Relaxed structures from a DFT study of CHNH2 adsorbed on Si-terminated HfSi(210) (axes b < c < a)

They can include metastable forms and reference structures, such as a clean host or a free molecule. Learned potentials proposed many of the starting structures, and made any amorphous part.

A slab (CH3Hf24NSi24), relaxed in rev-vdW-DF2 with the first 20 atoms held:
53
Lattice="11.48 0 0 -4.7718 9.3161 0 0 0 22.5" pbc="T T F"
Si 0.788 1.233 6
Si 4.815 4.577 6
Si -1.598 5.891 6
Si 2.429 9.235 6
Hf 9.566 1.217 6.156
Hf 3.223 2.393 6.156
Hf 7.18 5.875 6.156
Hf 0.837 7.051 6.156
Hf 6.514 2.595 6.669
Hf 0.172 3.771 6.669
Hf 4.129 7.253 6.669
Hf -2.214 8.428 6.669
Si 4.923 0.411 6.825
Si 8.95 3.754 6.825
Si 2.537 5.069 6.825
Si 6.564 8.412 6.825
Si 2.329 3.303 8.543
Si 7.395 4.618 8.543
Si -0.057 7.961 8.543
Si 5.009 9.276 8.543
Hf 0.753 1.104 8.755
Hf 4.685 4.616 8.751
Hf -1.646 5.761 8.759
Hf 2.302 9.272 8.76
Hf 9.169 2.489 9.249
Hf 1.64 6.003 9.237
Hf 4.022 1.328 9.264
Si 0.083 3.755 9.338
Hf 6.794 7.15 9.251
Si 6.441 2.526 9.359
Si 4.066 7.182 9.352
Si -2.302 8.4 9.367
Hf 2.223 3.278 11.221
Hf 7.378 4.544 11.185
Hf -0.133 7.954 11.177
Hf 4.987 9.178 11.183
Si -0.206 2.082 11.257
Si 4.971 3.326 11.309
Si -2.532 6.737 11.365
Si 2.573 7.965 11.356
Hf 6.813 1.242 11.616
Hf -0.785 4.75 11.614
Hf 4.369 5.891 11.613
Hf 1.605 0.139 11.692
Si 4.189 1.088 12.145
Si 9.05 2.574 12.078
Si 1.624 5.817 12.057
Si 6.653 7.205 12.064
C 2.68 1.789 13.06
H 2.771 2.79 13.542
N 1.907 0.809 13.835
H 1.068 1.204 14.272
H 2.446 0.274 14.521

A slab (CH3Hf24NSi24), relaxed in rev-vdW-DF2 with the first 20 atoms held:
53
Lattice="11.48 0 0 -4.7718 9.3161 0 0 0 22.5" pbc="T T F"
Si 0.788 1.233 6
Si 4.815 4.577 6
Si -1.598 5.891 6
Si 2.429 9.235 6
Hf 9.566 1.217 6.156
Hf 3.223 2.393 6.156
Hf 7.18 5.875 6.156
Hf 0.837 7.051 6.156
Hf 6.514 2.595 6.669
Hf 0.172 3.771 6.669
Hf 4.129 7.253 6.669
Hf -2.214 8.428 6.669
Si 4.923 0.411 6.825
Si 8.95 3.754 6.825
Si 2.537 5.069 6.825
Si 6.564 8.412 6.825
Si 2.329 3.303 8.543
Si 7.395 4.618 8.543
Si -0.057 7.961 8.543
Si 5.009 9.276 8.543
Hf 0.749 1.106 8.752
Hf 4.678 4.61 8.76
Hf -1.644 5.756 8.757
Hf 2.301 9.275 8.757
Hf 1.64 6.005 9.231
Hf 6.79 7.141 9.248
Hf 4.013 1.335 9.276
Hf 9.179 2.49 9.252
Si 0.091 3.756 9.347
Si 4.065 7.184 9.348
Si 6.442 2.526 9.362
Si -2.304 8.406 9.36
Hf 7.381 4.528 11.187
Hf -0.129 7.954 11.163
Hf 4.996 9.176 11.181
Si -0.166 2.067 11.281
Si 4.969 3.323 11.344
Hf 2.232 3.354 11.263
Si 2.579 7.979 11.341
Si -2.526 6.723 11.356
Hf 6.811 1.245 11.619
Hf -0.787 4.746 11.615
Hf 4.368 5.902 11.609
Hf 1.616 0.072 11.701
Si 4.155 1.083 12.114
Si 9.067 2.561 12.075
Si 1.612 5.872 12.052
Si 6.657 7.191 12.067
C 2.648 1.415 13.254
N 2.28 2.814 13.518
H 1.352 2.896 13.945
H 2.951 3.327 14.1
H 2.782 0.815 14.177

A slab (CH3Hf24NSi24), relaxed in rev-vdW-DF2 with the first 20 atoms held:
53
Lattice="11.48 0 0 -4.7718 9.3161 0 0 0 22.5" pbc="T T F"
Si 0.788 1.233 6
Si 4.815 4.577 6
Si -1.598 5.891 6
Si 2.429 9.235 6
Hf 9.566 1.217 6.156
Hf 3.223 2.393 6.156
Hf 7.18 5.875 6.156
Hf 0.837 7.051 6.156
Hf 6.514 2.595 6.669
Hf 0.172 3.771 6.669
Hf 4.129 7.253 6.669
Hf -2.214 8.428 6.669
Si 4.923 0.411 6.825
Si 8.95 3.754 6.825
Si 2.537 5.069 6.825
Si 6.564 8.412 6.825
Si 2.329 3.303 8.543
Si 7.395 4.618 8.543
Si -0.057 7.961 8.543
Si 5.009 9.276 8.543
Hf 0.741 1.105 8.749
Hf 2.299 9.268 8.745
Hf 4.691 4.615 8.758
Hf -1.653 5.765 8.777
Hf 4.021 1.337 9.25
Hf 9.183 2.478 9.236
Hf 1.645 5.995 9.246
Si 6.453 2.517 9.345
Si 0.08 3.767 9.341
Hf 6.8 7.158 9.257
Si 4.071 7.189 9.352
Si -2.291 8.41 9.363
Hf 2.259 3.345 11.176
Hf 7.407 4.476 11.191
Hf -0.123 7.989 11.185
Hf 5.076 9.174 11.216
Si -0.147 2.137 11.26
Si 2.599 7.983 11.333
Si 4.971 3.305 11.352
Si -2.512 6.733 11.352
Hf 6.756 1.238 11.614
Hf -0.794 4.746 11.627
Hf 4.305 5.855 11.589
Hf 1.56 0.121 11.674
Si 4.017 1.183 12.059
Si 9.067 2.529 12.064
Si 1.598 5.843 12.074
Si 6.655 6.975 12.113
C 6.544 8.571 13.103
H 5.571 8.743 13.611
N -3.788 9.123 13.834
H 0.774 0.67 14.344
H -3.305 8.461 14.446

A slab (CH3Hf24NSi24), relaxed in rev-vdW-DF2 with the first 20 atoms held:
53
Lattice="11.48 0 0 -4.7718 9.3161 0 0 0 22.5" pbc="T T F"
Si 0.788 1.233 6
Si 4.815 4.577 6
Si -1.598 5.891 6
Si 2.429 9.235 6
Hf 9.566 1.217 6.156
Hf 3.223 2.393 6.156
Hf 7.18 5.875 6.156
Hf 0.837 7.051 6.156
Hf 6.514 2.595 6.669
Hf 0.172 3.771 6.669
Hf 4.129 7.253 6.669
Hf -2.214 8.428 6.669
Si 4.923 0.411 6.825
Si 8.95 3.754 6.825
Si 2.537 5.069 6.825
Si 6.564 8.412 6.825
Si 2.329 3.303 8.543
Si 7.395 4.618 8.543
Si -0.057 7.961 8.543
Si 5.009 9.276 8.543
Hf 0.736 1.102 8.747
Hf 4.687 4.617 8.755
Hf -1.649 5.763 8.767
Hf 2.3 9.27 8.75
Hf 4.031 1.339 9.239
Hf 9.179 2.481 9.238
Hf 1.642 5.994 9.244
Si 6.449 2.524 9.345
Si 0.078 3.759 9.343
Hf 6.799 7.171 9.277
Si 4.065 7.19 9.357
Si -2.297 8.422 9.358
Hf 2.244 3.33 11.179
Hf 7.386 4.492 11.179
Hf -0.142 7.987 11.187
Si -0.151 2.079 11.272
Si 4.957 3.306 11.345
Si -2.514 6.704 11.31
Hf 4.976 9.168 11.285
Si 2.556 7.968 11.36
Hf 6.739 1.236 11.607
Hf -0.798 4.724 11.63
Hf 4.306 5.863 11.596
Hf 1.588 0.066 11.699
Si 9.031 2.552 12.036
Si 4.004 1.182 12.059
Si 1.591 5.829 12.071
Si 6.655 7.013 12.09
C 6.954 8.507 13.302
N 5.623 9.122 13.552
H 10.484 0.751 13.938
H -4.035 8.138 14.222
H 5.026 8.576 14.185
